Computed properties of PdCo2Sn4 (C2/m)

This crystal was modelled from PdNi2Sn4 (C2/m; itself a constructed crystal) by replacing Ni by Co.

Our DFT code relaxed the cell in r2SCAN, with our DFT code's soft PAW datasets, plane waves to 500 eV, Gaussian smearing of 0.1 eV. A copy was also relaxed with the hybrid HSE06 (our DFT code), PBEsol (our DFT code) and the machine-learned potential MACE-MPA-0.

Computing times, on virtual CPUs of a shared AMD EPYC server
Method | k-points | One run
r2SCAN (our DFT code) | 10×10×8 | 2.8 min on 1 CPU
r2SCAN (VASP) | 10×10×8 | not given
PBEsol (our DFT code) | 10×10×8 | 75 s on 2 CPUs
r2SCAN (our DFT code, second run) | 10×10×8 | 49 s on 2 CPUs
HSE06 (our DFT code) | 8×8×7 | 54 s on 8 CPUs
HISS (our DFT code) | 8×8×7 | 64 s on 8 CPUs
MACE-MPA-0 | n/a | under 1 s on 1 CPU
One run is the wall time to compute the 7-atom cell from scratch, at fixed geometry with those k-points, plus any analysis of its bands, orbitals and charges, which differs between methods.

The properties listed below are for a state with no moment on Co. HSE06 tends to make a metal's bands too wide and its moments too large, so a GGA is often nearer to measurement. The density of states is a broadened average over interpolated bands, and can be 20% or more from the value at the Fermi level itself.

The crystal is monoclinic, C2/m (No. 12), with a = 12.563 Å, b = 4.116 Å, c = 5.160 Å, β = 103.6°. Its sites are Co 4i (0.2123, 0, 0.334); Pd 2a (0, 0, 0); Sn 4i (0.1826, 0, 0.816), 4i (0.5828, 0, 0.339).

Property | Method and value
Formation energy (eV/atom) | r2SCAN gives −0.088, HSE06 gives −0.047, PBEsol gives −0.258, MACE-MPA-0 gives −0.215
Volume per atom (Å³) | r2SCAN gives 18.53, HSE06 gives 18.28, PBEsol gives 18.21, MACE-MPA-0 gives 18.89
Bulk modulus (GPa) | PBEsol gives 121, MACE-MPA-0 gives 100
Density of states at E_F (states/eV per atom) | r2SCAN gives 0.59, HSE06 gives 0.37, PBEsol gives 0.65
Shear modulus (GPa) | PBEsol gives 53, MACE-MPA-0 gives 46
Debye temperature from elasticity (K) | PBEsol gives 304, MACE-MPA-0 gives 285
Highest phonon at Γ (cm⁻¹) | HSE06 gives 245, PBEsol gives 242, MACE-MPA-0 gives 213

It has no band gap in r2SCAN. It has none in HSE06 or HISS either.

At 0 K, PBEsol finds no imaginary vibration at the zone centre.